Relaxed surfaces of Co2Si3 (P-3m1)

Miller indices refer to the conventional cell with roughly a = 3.8 Å, c = 4.6 Å. A slab's termination, or an adsorbate's site, needn't be the most stable one. Unless it was free, the lattice is the bulk crystal's, which may come from another functional.

A (0001) slab (4 Co and 6 Si atoms), relaxed in RPBE:
10
Lattice="3.8692 0 0 -1.9346 3.3509 0 0 0 22.0454" pbc="T T F"
Si 0 2.234 7.024
Co 1.935 1.117 7.939
Si 0 0 8.547
Co 0 2.234 9.424
Si 1.935 1.117 10.331
Si 0 2.234 11.714
Co 1.935 1.117 12.621
Si 0 0 13.498
Co 0 2.234 14.107
Si 1.935 1.117 15.022

A (0001) slab with H added as an adsorbate (12 Co, 1 H and 18 Si atoms), relaxed in RPBE with the first 15 atoms held:
31
Lattice="0 6.7017 0 -5.8039 3.3509 0 0 0 22.0454" pbc="T T F"
Si -3.869 2.234 5.774
Si 0 2.234 5.774
Si -1.935 5.585 5.774
Co -1.935 1.117 6.689
Co -3.869 4.468 6.689
Co 0 4.468 6.689
Si 0 0 7.297
Si -1.935 3.351 7.297
Si -3.869 6.702 7.297
Co -3.869 2.234 8.174
Co 0 2.234 8.174
Co -1.935 5.585 8.174
Si -1.935 1.117 9.081
Si -3.869 4.468 9.081
Si 0 4.468 9.081
Si -0.001 2.235 10.465
Si -1.934 5.585 10.465
Si -3.869 8.934 10.465
Co -1.935 1.117 11.362
Co -3.869 4.468 11.377
Co 0 4.468 11.362
Si -1.928 3.347 12.293
Si -3.869 6.709 12.293
Si -0.007 6.698 12.293
Co -3.869 2.246 12.827
Co -5.793 5.579 12.827
Co -1.945 5.579 12.827
Si -1.935 1.117 13.771
Si -3.869 4.468 13.796
Si 0 4.468 13.771
H -3.869 4.468 15.295

A (0001) slab with H added as an adsorbate (12 Co, 1 H and 18 Si atoms), relaxed in RPBE with the first 15 atoms held:
31
Lattice="0 6.7017 0 -5.8039 3.3509 0 0 0 22.0454" pbc="T T F"
Si -3.869 2.234 5.774
Si 0 2.234 5.774
Si -1.935 5.585 5.774
Co -1.935 1.117 6.689
Co -3.869 4.468 6.689
Co 0 4.468 6.689
Si 0 0 7.297
Si -1.935 3.351 7.297
Si -3.869 6.702 7.297
Co -3.869 2.234 8.174
Co 0 2.234 8.174
Co -1.935 5.585 8.174
Si -1.935 1.117 9.081
Si -3.869 4.468 9.081
Si 0 4.468 9.081
Si -3.863 2.237 10.461
Si 0 2.234 10.468
Si -1.929 5.589 10.461
Co -1.901 1.136 11.39
Co -3.892 4.485 11.373
Co -5.8 7.791 11.373
Si -5.798 3.357 12.232
Si -1.926 3.353 12.232
Si -3.894 6.687 12.188
Co -3.855 2.229 12.799
Co -1.932 5.6 12.799
Co -5.791 5.592 12.957
Si -3.803 4.455 13.797
Si -2.082 7.734 13.829
Si -5.782 7.882 13.797
H -0.729 1.813 14.398

A (0001) slab with CO added as an adsorbate (1 C, 12 Co, 1 O and 18 Si atoms), relaxed in RPBE with the first 15 atoms held:
32
Lattice="0 6.7017 0 -5.8039 3.3509 0 0 0 22.0454" pbc="T T F"
Si -3.869 2.234 5.774
Si 0 2.234 5.774
Si -1.935 5.585 5.774
Co -1.935 1.117 6.689
Co -3.869 4.468 6.689
Co 0 4.468 6.689
Si 0 0 7.297
Si -1.935 3.351 7.297
Si -3.869 6.702 7.297
Co -3.869 2.234 8.174
Co 0 2.234 8.174
Co -1.935 5.585 8.174
Si -1.935 1.117 9.081
Si -3.869 4.468 9.081
Si 0 4.468 9.081
Si -3.869 2.234 10.455
Si -5.803 5.585 10.455
Si -1.934 5.585 10.539
Co -1.933 1.195 11.358
Co -3.936 4.428 11.358
Co -5.735 7.78 11.358
Si -1.934 3.6 12.389
Si -3.654 6.578 12.385
Si -0.214 6.578 12.388
Co -3.868 2.234 12.816
Co -5.802 5.585 12.816
Si -1.934 1.18 13.787
Si -3.923 4.437 13.787
Si -5.748 7.788 13.787
Co -1.933 5.585 14.092
C -1.934 5.588 15.843
O -1.929 5.59 17.004

A (0001) slab with CO added as an adsorbate (1 C, 12 Co, 1 O and 18 Si atoms), relaxed in RPBE with the first 15 atoms held:
32
Lattice="0 6.7017 0 -5.8039 3.3509 0 0 0 22.0454" pbc="T T F"
Si -3.869 2.234 5.774
Si 0 2.234 5.774
Si -1.935 5.585 5.774
Co -1.935 1.117 6.689
Co -3.869 4.468 6.689
Co 0 4.468 6.689
Si 0 0 7.297
Si -1.935 3.351 7.297
Si -3.869 6.702 7.297
Co -3.869 2.234 8.174
Co 0 2.234 8.174
Co -1.935 5.585 8.174
Si -1.935 1.117 9.081
Si -3.869 4.468 9.081
Si 0 4.468 9.081
Si 0 2.245 10.361
Si -3.861 2.236 10.489
Si -1.943 5.586 10.489
Co -3.793 4.428 11.401
Co 0 4.558 11.363
Co -2.011 7.778 11.401
Si 0 0.002 12.14
Si -1.953 3.36 12.299
Si -3.85 6.711 12.299
Co 0 2.28 12.535
Co -1.92 5.59 12.964
Co -3.884 8.941 12.964
Si 0 4.463 13.843
Si -1.737 1.145 13.91
Si -4.067 4.496 13.91
C 0 2.026 14.485
O 0 3.24 15.148

A (0001) slab (12 Co and 18 Si atoms), relaxed in RPBE with the first 15 atoms held:
30
Lattice="0 6.7017 0 -5.8039 3.3509 0 0 0 22.0454" pbc="T T F"
Si -3.869 2.234 5.774
Si 0 2.234 5.774
Si -1.935 5.585 5.774
Co -1.935 1.117 6.689
Co -3.869 4.468 6.689
Co 0 4.468 6.689
Si 0 0 7.297
Si -1.935 3.351 7.297
Si -3.869 6.702 7.297
Co -3.869 2.234 8.174
Co 0 2.234 8.174
Co -1.935 5.585 8.174
Si -1.935 1.117 9.081
Si -3.869 4.468 9.081
Si 0 4.468 9.081
Si -3.869 2.234 10.466
Si -5.803 5.585 10.466
Si -1.934 5.585 10.467
Co -1.933 1.116 11.378
Co -3.867 4.468 11.377
Co 0 4.469 11.377
Si -3.869 6.702 12.249
Si -5.803 3.351 12.252
Si -1.934 3.352 12.253
Co -3.868 2.234 12.859
Co -5.802 5.585 12.859
Co -1.933 5.585 12.86
Si -1.934 1.117 13.778
Si -3.868 4.469 13.778
Si -5.803 7.82 13.778
